Relaxed point defects in Cu2ZnGeTeSe3 (Cm)

Each is one defect in a periodic cell, named by the atoms that it adds and removes. Nearby atoms may have rearranged, and its site needn't be the most stable one. Unless it was free, the lattice is the bulk crystal's, which may come from another functional.

Te in place of one Cu atom (Cu11Ge6Se18Te7Zn6, charge +1), loosely relaxed in r2SCAN+rVV10:
48
Lattice="8.0032 -3.9898 -5.6693 4.0671 -7.9796 5.6591 -8.0906 -3.9898 -5.6557" pbc="T T T"
Zn 2.048 -8.039 -8.698
Se 3.972 -7.966 -7.177
Te -0.123 -7.895 -7.21
Cu -0.032 -9.966 -5.727
Cu 3.988 -9.782 -5.683
Cu -4.067 -6.119 -5.694
Cu 3.97 -6.1 -5.685
Cu -0.08 -5.906 -5.623
Te 3.656 -13.615 -4.795
Se 6.011 -5.986 -4.48
Se -2.015 -10.089 -4.414
Se 5.998 -10.054 -4.408
Se 1.967 -9.892 -4.428
Se -6.062 -6.096 -4.415
Se -2.085 -6.041 -4.358
Se 1.969 -6.026 -4.415
Se 1.121 -14.034 -4.066
Zn 2.217 -11.869 -2.95
Zn -1.867 -8.117 -2.986
Ge 1.961 -7.956 -2.982
Zn 6.061 -7.994 -3.047
Ge 6.066 -11.959 -2.9
Ge -2.099 -4.052 -2.942
Ge 5.764 -4.126 -2.947
Zn 2.037 -4.032 -2.938
Se 8.014 -7.865 -1.554
Se 0.066 -7.919 -1.517
Te 0.05 -11.963 -1.369
Se 4.133 -11.992 -1.427
Te 8.12 -11.96 -1.384
Te 4.01 -8.001 -1.425
Te -4.073 -7.899 -1.415
Se 3.952 -4.097 -1.383
Te -0.057 -3.959 -1.372
Cu 7.726 -9.78 -0.294
Cu 0.246 -9.808 -0.143
Cu 0.031 -1.778 -0.091
Cu 3.981 -10.1 -0.047
Cu -0.003 -6.071 0.002
Cu 4.012 -5.958 0.062
Se 2.077 -10.058 1.313
Se 5.936 -10.017 1.252
Se -1.622 -9.914 1.292
Se 1.998 -6.058 1.278
Ge 6.079 -8.063 2.684
Ge 1.901 -4.085 2.654
Zn 2.244 -8.045 2.757
Se 4.236 -7.874 4.134

Te in place of one Cu atom (Cu11Ge6Se18Te7Zn6, charge +2, atomic moments summing to 0.7 μB), loosely relaxed in r2SCAN+rVV10:
48
Lattice="8.0032 -3.9898 -5.6693 4.0671 -7.9796 5.6591 -8.0906 -3.9898 -5.6557" pbc="T T T"
Zn 2.069 -8.053 -8.499
Se 4.023 -8.004 -7.069
Te -0.09 -7.914 -7.029
Cu -0.027 -10.046 -5.682
Cu 3.995 -9.88 -5.622
Cu -4.066 -6.071 -5.628
Cu 3.965 -6.095 -5.65
Cu -0.05 -5.826 -5.615
Te 4.076 -14.908 -5.445
Se -2.039 -9.954 -4.434
Se 6.005 -9.997 -4.37
Se 1.961 -9.885 -4.385
Se 1.966 -5.977 -4.373
Se -2.064 -5.921 -4.373
Se 5.948 -5.947 -4.362
Se -6.05 -6.017 -4.335
Se 1.801 -13.963 -4.222
Se 6.273 -13.894 -4.201
Zn -2.006 -7.949 -2.955
Ge 5.934 -11.86 -2.859
Zn 2.04 -11.794 -2.871
Zn 6.068 -7.981 -2.94
Ge 1.912 -7.927 -2.943
Ge -2.117 -3.98 -2.923
Zn 2.002 -3.949 -2.946
Ge 5.873 -4.042 -2.843
Se 4.016 -11.954 -1.451
Se -0.017 -7.9 -1.518
Se 8.045 -7.938 -1.489
Te -0.126 -11.952 -1.382
Te 8.068 -11.989 -1.411
Te -4.083 -7.975 -1.365
Te 3.968 -7.935 -1.381
Se 3.961 -3.947 -1.446
Te -0.067 -3.945 -1.318
Cu 0.039 -9.787 -0.122
Cu 8.106 -9.848 -0.106
Cu 4.053 -10.056 -0.028
Cu -0.011 -6.081 0.013
Cu 4.04 -5.824 -0.015
Cu -0.005 -1.688 0.124
Se 2.005 -10.078 1.174
Se 6.109 -9.97 1.158
Se 2.018 -5.87 1.216
Zn 1.884 -7.96 2.421
Ge 6.074 -7.986 2.512
Ge 1.951 -3.988 2.739
Se 4.003 -8.461 3.623

Te in place of one Zn atom (Cu12Ge6Se18Te7Zn5, charge +1, atomic moments summing to 0.7 μB), loosely relaxed in r2SCAN+rVV10:
48
Lattice="8.0032 -3.9898 -5.6693 4.0671 -7.9796 5.6591 -8.0906 -3.9898 -5.6557" pbc="T T T"
Te 2.495 -7.731 -8.897
Te -0.104 -8.015 -7.048
Se 4.289 -8.006 -6.947
Cu 3.813 -14.05 -5.737
Cu -0.045 -10.117 -5.657
Cu -0.058 -5.915 -5.686
Cu 3.965 -9.917 -5.585
Cu -4.114 -6.185 -5.646
Cu 3.981 -6.071 -5.595
Se 5.857 -13.47 -4.623
Se -2.057 -10.042 -4.395
Se 1.948 -9.955 -4.36
Se 6.006 -9.87 -4.366
Se -6.153 -6.269 -4.443
Se -2.067 -5.991 -4.422
Se 1.949 -6.044 -4.395
Se 5.999 -5.887 -4.371
Se 1.913 -13.973 -4.338
Zn -1.964 -8.014 -2.982
Ge -1.952 -4.046 -2.963
Zn 2.105 -4.004 -2.986
Zn 2.003 -11.953 -2.901
Ge 5.881 -11.774 -2.899
Ge 1.918 -7.981 -2.941
Zn 6.058 -7.873 -2.922
Ge 5.926 -3.961 -2.92
Se 3.986 -11.971 -1.451
Te -4.109 -7.951 -1.457
Se 0.003 -7.984 -1.508
Se 8.015 -8.02 -1.453
Se 4.022 -4.036 -1.48
Te 7.961 -11.973 -1.379
Te 3.961 -7.997 -1.374
Te 0.056 -4.017 -1.376
Te -0.103 -11.998 -1.335
Cu 3.971 -10.107 0.025
Cu 7.996 -9.877 0.036
Cu -0.028 -9.85 0.007
Cu -0.008 -6.134 0.004
Cu 4.014 -5.896 0.008
Cu -0.037 -1.891 -0.039
Se 1.97 -10.048 1.307
Se 5.984 -9.948 1.289
Se 2.008 -6.071 1.263
Zn 2.068 -8.03 2.735
Ge 5.953 -7.993 2.726
Ge 1.877 -4.142 2.717
Se 4.037 -7.98 4.193

Te in place of one Ge atom (Cu12Ge5Se18Te7Zn6, charge +1, atomic moments summing to 0.8 μB), loosely relaxed in r2SCAN+rVV10:
48
Lattice="8.0032 -3.9898 -5.6693 4.0671 -7.9796 5.6591 -8.0906 -3.9898 -5.6557" pbc="T T T"
Zn 1.957 -7.966 -8.556
Te -0.154 -8.029 -7.037
Se 3.732 -8.086 -6.827
Cu -0.078 -10.141 -5.658
Cu -4.079 -6.115 -5.666
Cu -0.002 -5.889 -5.726
Cu 4.049 -14.134 -5.626
Cu 3.942 -6.095 -5.588
Cu 3.924 -10.017 -5.501
Se -2.016 -6.16 -4.557
Se 2.019 -14.028 -4.373
Se 6.077 -13.96 -4.381
Se -2.079 -10.081 -4.39
Se 5.989 -5.949 -4.382
Se 5.989 -10.055 -4.344
Se 1.886 -9.993 -4.331
Se -6.065 -5.986 -4.345
Se 1.922 -6.018 -4.345
Zn -2.011 -8.047 -2.998
Zn 6.1 -7.988 -2.977
Zn 1.992 -3.975 -2.967
Te -2.347 -3.908 -2.979
Zn 2.056 -12.023 -2.92
Ge 5.989 -12.015 -2.932
Ge 1.876 -7.998 -2.939
Ge 5.881 -3.997 -2.938
Se 4.069 -11.974 -1.5
Se 8.043 -8.012 -1.48
Se -0.057 -7.922 -1.527
Se 3.957 -3.983 -1.504
Te 8.065 -12.012 -1.399
Te -0.043 -11.949 -1.357
Te -4.064 -8.024 -1.378
Te 3.983 -7.894 -1.439
Te -0.08 -3.966 -1.314
Cu 4.185 -10.031 -0.138
Cu 8.114 -9.891 -0.012
Cu 0.069 -9.771 -0.042
Cu -0.027 -6.102 0.019
Cu 4.012 -5.817 0.005
Cu 0.018 -1.843 0.038
Se 2.169 -9.689 1.008
Se 6.1 -9.955 1.262
Se 1.993 -5.858 1.251
Ge 5.992 -8.014 2.725
Zn 2.132 -7.88 2.653
Ge 1.946 -3.955 2.742
Se 4.074 -7.987 4.165

Cu in place of one Se atom (Cu13Ge6Se17Te6Zn6, charge -1), relaxed in r2SCAN+rVV10:
48
Lattice="8.0032 -3.9898 -5.6693 4.0671 -7.9796 5.6591 -8.0906 -3.9898 -5.6557" pbc="T T T"
Zn 2.138 -8.014 -8.713
Cu 4.062 -8.078 -7.229
Te 0.024 -8.048 -7.106
Cu 3.995 -13.878 -5.756
Cu 0.066 -5.923 -5.758
Cu -0.097 -10.131 -5.671
Cu -4.03 -6.137 -5.668
Cu 3.951 -6.723 -5.357
Cu 3.887 -9.379 -5.332
Se -1.955 -5.992 -4.525
Se 2.013 -14.006 -4.396
Se 6.01 -13.94 -4.424
Se -2.088 -9.961 -4.351
Se 5.969 -9.995 -4.366
Se -6.084 -6.064 -4.441
Se 6.016 -5.969 -4.404
Se 1.855 -9.953 -4.269
Se 1.935 -6.03 -4.293
Ge -2.369 -3.983 -3.178
Zn 6.081 -7.97 -2.956
Ge 5.984 -4.007 -2.961
Zn 2.056 -12.019 -2.918
Ge 6.024 -12.007 -2.936
Ge 1.831 -7.971 -2.862
Ge 9.943 -7.951 -2.914
Zn -2.026 -7.886 -2.939
Zn 1.983 -3.958 -2.927
Se 4.073 -11.994 -1.506
Se 4.024 -3.992 -1.52
Te -0.223 -3.923 -1.516
Te -0.063 -11.966 -1.364
Se 8.032 -8.087 -1.434
Se -0.068 -7.895 -1.418
Te 3.97 -7.927 -1.392
Te 8.029 -12.364 -1.295
Te -4.101 -7.624 -1.308
Cu 4.127 -10.081 -0.099
Cu 8.1 -10.098 -0.079
Cu -0.011 -1.837 -0.091
Cu 0.027 -9.816 -0.02
Cu -0.032 -5.945 -0.001
Cu 3.977 -5.82 0.034
Se 2.102 -9.95 1.147
Se 6.087 -9.948 1.243
Se 1.967 -5.933 1.328
Zn 2.061 -8.026 2.717
Ge 5.984 -7.969 2.692
Se 4.073 -7.869 4.162

Cu in place of one Se atom (Cu13Ge6Se17Te6Zn6, charge -3), loosely relaxed in r2SCAN+rVV10:
48
Lattice="8.0032 -3.9898 -5.6693 4.0671 -7.9796 5.6591 -8.0906 -3.9898 -5.6557" pbc="T T T"
Zn 2.1 -7.439 -9.353
Se 3.934 -8 -7.283
Te 0.114 -7.907 -7.24
Cu 3.695 -14.322 -5.89
Cu 4.089 -6.113 -5.829
Cu 0.029 -9.94 -5.668
Cu 0.04 -5.885 -5.705
Cu 4.02 -9.735 -5.638
Cu -3.982 -6.276 -5.562
Se 2.115 -5.942 -4.5
Se 1.969 -13.955 -4.364
Se 6.039 -5.88 -4.433
Se -1.991 -9.968 -4.348
Se 2.007 -9.809 -4.349
Se 5.963 -9.699 -4.251
Se -5.987 -6.054 -4.295
Se -1.931 -6.076 -4.326
Ge 5.777 -11.932 -3.152
Zn 2.137 -11.808 -2.997
Zn 2.135 -4.014 -3.042
Zn 6.021 -7.773 -2.851
Ge -2.056 -4.092 -2.87
Ge 6.029 -3.959 -2.943
Zn -1.9 -8.047 -2.796
Ge 9.976 -7.991 -2.835
Ge 1.594 -7.805 -2.8
Te 0.031 -12.183 -1.46
Te 7.907 -11.924 -1.499
Se 4.1 -4.065 -1.504
Se 3.991 -11.894 -1.434
Te 3.9 -7.932 -1.383
Se 8.021 -7.897 -1.42
Te 0.066 -4.166 -1.369
Te -3.986 -8.007 -1.194
Se -0.545 -8.339 -0.802
Cu 3.974 -10.031 0.032
Cu 8.046 -9.85 -0.045
Cu 4.049 -5.888 0.07
Cu 0.118 -2.05 0.053
Cu -0.062 -6.214 0.159
Cu -0.139 -10.464 0.332
Cu -2.222 -9.372 0.691
Se 1.978 -10.13 1.337
Se 6.032 -9.928 1.253
Se 2.022 -5.958 1.325
Zn 2.004 -8.019 2.681
Ge 6.027 -7.991 2.704
Se 4.047 -8.203 4.099

Cu in place of one Te atom (Cu13Ge6Se18Te5Zn6, charge -3), relaxed in r2SCAN+rVV10:
48
Lattice="8.0032 -3.9898 -5.6693 4.0671 -7.9796 5.6591 -8.0906 -3.9898 -5.6557" pbc="T T T"
Zn 1.469 -7.962 -8.294
Se 3.955 -8.11 -7.282
Cu -0.384 -8.37 -6.754
Cu 1.762 -7.891 -5.894
Cu 3.907 -14.157 -5.66
Cu 3.878 -6.297 -5.726
Cu -4.176 -6.068 -5.651
Cu 0.045 -6.097 -5.691
Cu 3.995 -9.895 -5.647
Se -1.595 -9.442 -4.994
Se -2.048 -5.891 -4.47
Se 1.897 -14.121 -4.353
Se 5.92 -14.062 -4.326
Se 6.03 -10.086 -4.337
Se 2.018 -9.963 -4.297
Se 5.849 -6.068 -4.341
Se 1.988 -6.094 -4.198
Se -6.126 -6 -4.247
Zn -1.903 -7.971 -3.137
Ge -2.06 -3.999 -2.966
Zn 1.945 -12.128 -2.927
Ge 5.898 -12.083 -2.936
Zn 6.165 -8.029 -2.905
Zn 2.06 -3.843 -2.881
Ge 1.994 -8.09 -2.784
Ge 6.092 -4.116 -2.773
Se 3.974 -12.161 -1.471
Te -0.199 -11.997 -1.483
Se 3.965 -3.973 -1.48
Te 7.954 -12.031 -1.359
Te -3.957 -8.063 -1.431
Se -0.006 -8.038 -1.447
Se 8.126 -7.844 -1.424
Te 4.075 -8.029 -1.251
Te -0.033 -4.049 -1.339
Cu 7.997 -9.817 -0.061
Cu 3.994 -10.243 -0.022
Cu -0.062 -9.961 0.016
Cu 0.082 -6.176 0.067
Cu 4.215 -5.817 0.056
Cu -0.07 -1.996 0.173
Se 1.99 -10.015 1.286
Se 5.995 -10.002 1.26
Se 2.136 -5.999 1.312
Ge 5.757 -7.739 2.47
Zn 2.118 -8.028 2.81
Ge 1.974 -4.021 2.756
Se 4.002 -8.143 4.301

Cu in place of one Ge atom (Cu13Ge5Se18Te6Zn6, charge -3), loosely relaxed in r2SCAN+rVV10:
48
Lattice="8.0032 -3.9898 -5.6693 4.0671 -7.9796 5.6591 -8.0906 -3.9898 -5.6557" pbc="T T T"
Zn 2.111 -8 -8.525
Te -0.086 -7.966 -7.08
Se 4.004 -7.988 -7.124
Cu -0.059 -10.076 -5.665
Cu 3.96 -9.845 -5.673
Cu 3.951 -6.139 -5.669
Cu 3.979 -14.097 -5.644
Cu -4.033 -6.124 -5.614
Cu -0.079 -5.878 -5.635
Se 6.009 -5.955 -4.456
Se 1.957 -14.003 -4.361
Se 5.997 -13.951 -4.373
Se -2.066 -10.028 -4.367
Se 1.956 -9.965 -4.363
Se 6.005 -10.022 -4.42
Se -6.06 -6.006 -4.361
Se 1.948 -6.015 -4.375
Se -2.056 -5.932 -4.357
Zn 6.075 -7.971 -3.028
Zn -1.967 -7.897 -3.037
Cu -2.154 -3.995 -2.96
Zn 2.03 -11.974 -2.906
Ge 5.922 -11.973 -2.937
Ge 1.877 -7.969 -2.944
Zn 1.956 -4.004 -2.871
Ge 5.922 -4.032 -2.946
Se -0.027 -7.972 -1.483
Se 8.035 -7.973 -1.507
Se 4.009 -3.978 -1.496
Se 4.005 -11.966 -1.443
Te 8.014 -11.982 -1.393
Te -4.048 -7.99 -1.372
Te 3.992 -7.968 -1.43
Te -0.117 -3.994 -1.433
Te -0.063 -11.967 -1.335
Cu 3.985 -10.057 0.02
Cu 8.038 -9.852 -0.015
Cu 0.025 -9.818 0.036
Cu 0.026 -6.061 -0.024
Cu 4.013 -5.858 -0.013
Cu 0.044 -1.921 -0.033
Se 2.003 -10.033 1.298
Se 6.03 -9.972 1.261
Se 2.02 -5.963 1.305
Zn 2.104 -8.065 2.63
Ge 5.977 -8.012 2.722
Ge 1.977 -3.98 2.711
Se 4.059 -7.99 4.18

Cu in place of one Ge atom (Cu13Ge5Se18Te6Zn6, charge -2, atomic moments summing to 0.8 μB), relaxed in r2SCAN+rVV10:
48
Lattice="8.0032 -3.9898 -5.6693 4.0671 -7.9796 5.6591 -8.0906 -3.9898 -5.6557" pbc="T T T"
Zn 2.138 -7.995 -8.544
Te -0.069 -7.971 -7.077
Se 4.034 -8.002 -7.089
Cu -0.058 -10.079 -5.669
Cu 3.952 -9.861 -5.657
Cu 3.947 -6.138 -5.664
Cu 3.989 -14.098 -5.638
Cu -4.053 -6.129 -5.632
Cu -0.085 -5.882 -5.642
Se 1.963 -14.004 -4.364
Se 6.013 -13.95 -4.371
Se -2.061 -10.036 -4.372
Se 1.949 -9.968 -4.363
Se 5.991 -10.04 -4.399
Se -6.064 -6.014 -4.358
Se 1.94 -6.017 -4.377
Se -2.071 -5.946 -4.366
Se 6.001 -5.934 -4.432
Zn 6.077 -7.972 -3.021
Zn -1.972 -7.916 -3.033
Cu -2.181 -4 -2.987
Zn 2.04 -11.978 -2.91
Ge 5.93 -11.987 -2.926
Ge 1.89 -7.976 -2.945
Zn 1.947 -3.99 -2.896
Ge 5.928 -4.012 -2.941
Se -0.017 -7.961 -1.495
Se 8.036 -7.977 -1.505
Se 3.999 -3.984 -1.503
Se 4.016 -11.965 -1.445
Te 8.016 -11.98 -1.389
Te -4.053 -7.995 -1.377
Te 3.994 -7.957 -1.429
Te -0.151 -3.987 -1.424
Te -0.059 -11.964 -1.343
Cu 3.994 -10.05 0.005
Cu 8.04 -9.855 -0.011
Cu 0.036 -9.814 0.02
Cu 0.008 -6.059 -0.014
Cu 4.02 -5.852 -0.006
Cu 0.035 -1.922 -0.026
Se 2.02 -10.022 1.299
Se 6.031 -9.96 1.264
Se 2.011 -5.952 1.283
Zn 2.104 -8.049 2.634
Ge 5.976 -8.007 2.727
Ge 1.969 -3.992 2.718
Se 4.06 -7.986 4.181

Zn in place of one Se atom (Cu12Ge6Se17Te6Zn7, charge -2), loosely relaxed in r2SCAN+rVV10:
48
Lattice="8.0032 -3.9898 -5.6693 4.0671 -7.9796 5.6591 -8.0906 -3.9898 -5.6557" pbc="T T T"
Zn 2.059 -7.744 -9.039
Se 3.949 -7.985 -7.253
Te 0.081 -7.937 -7.141
Cu 3.783 -14.221 -5.901
Cu 4.109 -6.093 -5.805
Cu 0.07 -5.864 -5.674
Cu 0.026 -9.984 -5.606
Cu 3.998 -9.742 -5.619
Cu -3.937 -6.32 -5.522
Se 2.14 -5.947 -4.484
Se 6.063 -5.887 -4.423
Se 2.054 -13.945 -4.349
Se -1.999 -9.969 -4.322
Se 2.005 -9.815 -4.314
Se -5.988 -6.1 -4.33
Se -1.906 -6.078 -4.305
Se 5.939 -9.697 -4.234
Ge 5.85 -11.873 -3.089
Zn 2.172 -11.814 -2.966
Zn 2.141 -4.01 -3.037
Ge -2.04 -4.095 -2.867
Ge 6.048 -3.961 -2.945
Zn -1.946 -8.062 -2.774
Ge 9.906 -7.99 -2.845
Ge 1.551 -7.787 -2.816
Zn 5.963 -7.762 -2.82
Se 4.115 -4.061 -1.516
Te 0.06 -12.237 -1.436
Se 4.046 -11.895 -1.426
Te 7.966 -11.898 -1.45
Te 3.839 -7.92 -1.36
Se 7.992 -7.894 -1.408
Te 0.07 -4.174 -1.361
Te -4.099 -7.946 -1.274
Se -0.64 -8.285 -0.722
Cu 0.275 -10.288 0.01
Cu 4.061 -10.022 0.024
Cu 8.126 -9.825 -0.003
Cu 0.109 -2.046 0.029
Cu 4.059 -5.866 0.067
Cu -0.057 -6.177 0.223
Zn -1.999 -9.718 0.927
Se 6.095 -9.916 1.268
Se 2.04 -5.944 1.337
Se 2.112 -10.092 1.395
Zn 2.061 -7.975 2.734
Ge 6.053 -7.986 2.717
Se 4.105 -8.158 4.147

Zn in place of one Se atom (Cu12Ge6Se17Te6Zn7, charge -4), loosely relaxed in r2SCAN+rVV10:
48
Lattice="8.0032 -3.9898 -5.6693 4.0671 -7.9796 5.6591 -8.0906 -3.9898 -5.6557" pbc="T T T"
Zn 2.22 -7.644 -9.349
Ge -1.995 -7.95 -8.451
Te 0.446 -7.911 -7.269
Se 3.513 -8.005 -7.206
Cu 3.65 -14.226 -5.956
Cu 4.066 -6.131 -5.865
Cu 0.048 -9.911 -5.687
Cu 0.106 -5.917 -5.744
Cu 3.919 -9.762 -5.61
Cu -3.888 -6.401 -5.555
Se 2.139 -5.91 -4.475
Se 6.035 -5.835 -4.505
Se 1.976 -13.924 -4.352
Se -1.991 -9.933 -4.396
Se -5.962 -6.105 -4.387
Se -1.859 -6.085 -4.358
Se 5.939 -9.664 -4.334
Se 1.956 -9.817 -4.245
Ge 5.771 -11.794 -3.115
Zn 2.141 -3.948 -3.112
Zn 2.108 -11.844 -2.967
Ge 9.916 -7.965 -2.878
Zn 5.966 -7.699 -2.939
Zn -1.881 -8.016 -2.848
Ge 1.593 -7.725 -2.778
Ge -2.137 -4.157 -2.625
Te 7.886 -11.899 -1.479
Se 7.974 -7.858 -1.466
Se 3.972 -4.102 -1.547
Te 0.011 -12.253 -1.424
Se 3.998 -11.891 -1.429
Te 3.903 -7.921 -1.386
Te 0.26 -4.205 -1.407
Te -4.048 -7.951 -1.303
Se -0.58 -8.358 -0.801
Cu 8.079 -9.8 -0.06
Cu 3.936 -10.025 0.039
Cu 0.103 -2.101 0.002
Cu -0.032 -6.223 0.138
Cu 4.011 -5.866 0.074
Cu -0.051 -10.489 0.321
Zn -2.195 -9.51 0.815
Se 6.034 -9.866 1.212
Se 1.999 -10.148 1.432
Se 2.017 -5.99 1.384
Zn 2.019 -8.055 2.717
Ge 6.037 -7.945 2.687
Se 4.077 -8.179 4.137

Zn in place of one Te atom (Cu12Ge6Se18Te5Zn7, charge -2), loosely relaxed in r2SCAN+rVV10:
48
Lattice="8.0032 -3.9898 -5.6693 4.0671 -7.9796 5.6591 -8.0906 -3.9898 -5.6557" pbc="T T T"
Ge -2.138 -7.921 -8.422
Zn 1.717 -8.016 -8.215
Se 3.975 -8.021 -7.129
Zn -0.225 -8.014 -6.8
Cu 0.346 -10.217 -5.654
Cu 4.172 -9.942 -5.737
Cu 3.994 -6.124 -5.705
Cu -4.216 -6.038 -5.726
Cu 3.923 -14.173 -5.647
Cu -0.026 -5.743 -5.47
Se -1.675 -9.207 -5.068
Se 1.863 -14.052 -4.42
Se 1.995 -6.1 -4.366
Se -2.159 -5.814 -4.42
Se 5.928 -14.067 -4.317
Se 6.108 -10.076 -4.348
Se 2.221 -10.014 -4.326
Se -6.106 -5.954 -4.258
Se 5.918 -5.921 -4.302
Zn -1.847 -7.861 -3.07
Zn 1.893 -12.089 -2.971
Ge 5.908 -12.079 -2.954
Zn 6.096 -7.963 -2.992
Zn 1.934 -3.973 -3.012
Ge 1.97 -8.036 -2.907
Ge -2.153 -3.916 -2.932
Se 3.939 -12.127 -1.53
Te -0.224 -11.947 -1.516
Se 0.033 -8.006 -1.475
Se 8.117 -7.958 -1.535
Se 3.824 -3.93 -1.548
Te 7.958 -11.971 -1.39
Te -3.928 -8.085 -1.438
Te -0.093 -4.016 -1.36
Te 4.038 -8.045 -1.336
Cu 4.181 -5.821 -0.132
Cu 3.941 -10.235 -0.037
Cu -0.098 -9.92 0.001
Cu 7.928 -9.82 -0.032
Cu 0.132 -6.143 0.036
Cu -0.036 -1.958 0.134
Se 5.932 -10 1.249
Se 1.946 -9.97 1.278
Se 2.187 -5.969 1.253
Ge 5.73 -7.75 2.444
Ge 2.056 -3.999 2.686
Zn 2.111 -7.975 2.774
Se 4.005 -8.114 4.254

Zn in place of one Te atom (Cu12Ge6Se18Te5Zn7, charge -4), loosely relaxed in r2SCAN+rVV10:
48
Lattice="8.0032 -3.9898 -5.6693 4.0671 -7.9796 5.6591 -8.0906 -3.9898 -5.6557" pbc="T T T"
Ge -2.221 -7.907 -8.389
Zn 1.554 -8.113 -7.6
Se 3.877 -7.878 -6.892
Zn -0.672 -7.922 -6.569
Cu 0.502 -9.961 -6.057
Cu 0.348 -5.837 -5.88
Cu 4.148 -9.935 -5.738
Cu -4.128 -6.108 -5.684
Cu 3.978 -14.095 -5.625
Cu 4.029 -5.969 -5.53
Se -1.685 -9.714 -5.041
Se -1.805 -6.213 -4.96
Se 1.896 -14.011 -4.375
Se 6.14 -10.053 -4.408
Se 2.149 -10.042 -4.375
Se 2.011 -6.001 -4.276
Se 5.998 -5.887 -4.253
Se 5.926 -14.058 -4.222
Se -6.001 -5.935 -4.175
Zn -1.834 -7.995 -3.307
Ge -2.445 -4.176 -3.097
Ge 5.951 -12.02 -2.99
Ge 1.949 -8.039 -2.971
Zn 6.119 -7.971 -3.002
Zn 1.901 -12.052 -2.916
Zn 1.742 -3.912 -2.94
Se 4.012 -11.956 -1.563
Se -0.01 -8.018 -1.568
Se 8.17 -7.985 -1.568
Se 3.724 -3.94 -1.582
Te -3.853 -8.062 -1.516
Te -0.19 -11.953 -1.415
Te 7.984 -11.92 -1.375
Te 4.016 -8.021 -1.406
Te -0.286 -3.959 -1.392
Cu 4.127 -5.808 -0.17
Cu 0.145 -6.104 -0.095
Cu 3.933 -10.122 0.025
Cu -0.122 -9.854 0.047
Cu 7.963 -9.793 0.02
Cu 0.084 -1.984 0.21
Se 2.163 -6.013 1.241
Se 1.928 -9.937 1.307
Se 5.945 -9.949 1.283
Ge 5.73 -7.748 2.585
Ge 2.094 -4.026 2.642
Zn 2.141 -8.026 2.794
Se 3.968 -8.11 4.38

Zn in place of one Ge atom (Cu12Ge5Se18Te6Zn7, charge -2), loosely relaxed in r2SCAN+rVV10:
48
Lattice="8.0032 -3.9898 -5.6693 4.0671 -7.9796 5.6591 -8.0906 -3.9898 -5.6557" pbc="T T T"
Zn 2.077 -7.999 -8.559
Te -0.088 -7.98 -7.074
Se 3.964 -7.987 -7.111
Cu -0.055 -10.084 -5.66
Cu 3.96 -9.857 -5.661
Cu 3.953 -6.115 -5.665
Cu -0.068 -5.877 -5.658
Cu 3.978 -14.087 -5.644
Cu -4.06 -6.129 -5.645
Se 1.96 -14.008 -4.363
Se 5.996 -13.942 -4.376
Se -2.064 -10.035 -4.37
Se 1.954 -9.965 -4.363
Se 5.995 -10.034 -4.408
Se -6.064 -6.022 -4.359
Se -2.064 -5.979 -4.388
Se 1.946 -6.025 -4.381
Se 5.999 -5.946 -4.44
Zn 6.075 -7.973 -3.02
Zn -1.974 -7.93 -3.01
Zn -2.143 -4.005 -2.95
Zn 2.035 -11.977 -2.914
Ge 5.926 -11.977 -2.935
Ge 1.883 -7.976 -2.944
Zn 1.984 -4.004 -2.915
Ge 5.927 -4.023 -2.945
Se 4.016 -11.963 -1.453
Se -0.022 -7.969 -1.486
Se 8.038 -7.97 -1.508
Se 4.01 -3.991 -1.507
Te 8.004 -11.966 -1.387
Te -4.06 -7.989 -1.373
Te 3.99 -7.963 -1.429
Te -0.059 -3.994 -1.399
Te -0.062 -11.968 -1.342
Cu 4.006 -10.057 0.007
Cu 0.012 -9.823 0.02
Cu 8.044 -9.838 -0.011
Cu 0.017 -6.083 -0.002
Cu 4.016 -5.858 -0.011
Cu 0.03 -1.898 -0.012
Se 2.009 -9.992 1.281
Se 6.036 -9.95 1.265
Se 2.023 -5.963 1.3
Zn 2.107 -8.035 2.666
Ge 5.977 -8.003 2.727
Ge 1.97 -3.99 2.714
Se 4.068 -7.983 4.19

Zn in place of one Ge atom (Cu12Ge5Se18Te6Zn7, charge -1, atomic moments summing to 0.8 μB), loosely relaxed in r2SCAN+rVV10:
48
Lattice="8.0032 -3.9898 -5.6693 4.0671 -7.9796 5.6591 -8.0906 -3.9898 -5.6557" pbc="T T T"
Zn 2.063 -7.998 -8.571
Te -0.084 -7.986 -7.068
Se 3.957 -7.993 -7.123
Cu 3.976 -14.1 -5.655
Cu -0.058 -10.093 -5.66
Cu 3.957 -9.844 -5.656
Cu -4.053 -6.129 -5.656
Cu 3.947 -6.135 -5.663
Cu -0.069 -5.877 -5.667
Se 1.959 -14.012 -4.366
Se 5.997 -13.941 -4.386
Se -2.065 -10.027 -4.366
Se 1.948 -9.96 -4.359
Se 5.994 -10.038 -4.399
Se -6.053 -6.032 -4.354
Se -2.061 -5.969 -4.394
Se 1.94 -6.026 -4.377
Se 5.992 -5.945 -4.429
Zn 6.068 -7.974 -3.011
Zn -1.982 -7.923 -3.02
Zn -2.14 -4.005 -2.953
Zn 2.04 -11.979 -2.919
Ge 5.929 -11.988 -2.933
Ge 1.892 -7.973 -2.943
Zn 1.995 -4.001 -2.921
Ge 5.934 -4.018 -2.943
Se 4.021 -11.962 -1.456
Se 8.03 -7.979 -1.501
Se -0.03 -7.947 -1.488
Se 4.013 -3.99 -1.506
Te 8.009 -11.982 -1.382
Te -4.057 -7.984 -1.366
Te 3.988 -7.964 -1.416
Te -0.052 -3.984 -1.395
Te -0.057 -11.958 -1.34
Cu 4.003 -10.064 0.006
Cu 0.016 -9.804 0.006
Cu 8.042 -9.847 -0.012
Cu 0.021 -6.081 0.005
Cu 4.018 -5.854 -0.012
Cu 0.034 -1.886 0.002
Se 2.008 -9.994 1.277
Se 6.035 -9.949 1.27
Se 2.028 -5.96 1.302
Zn 2.099 -8.039 2.662
Ge 5.983 -7.998 2.72
Ge 1.961 -3.995 2.724
Se 4.062 -7.994 4.184
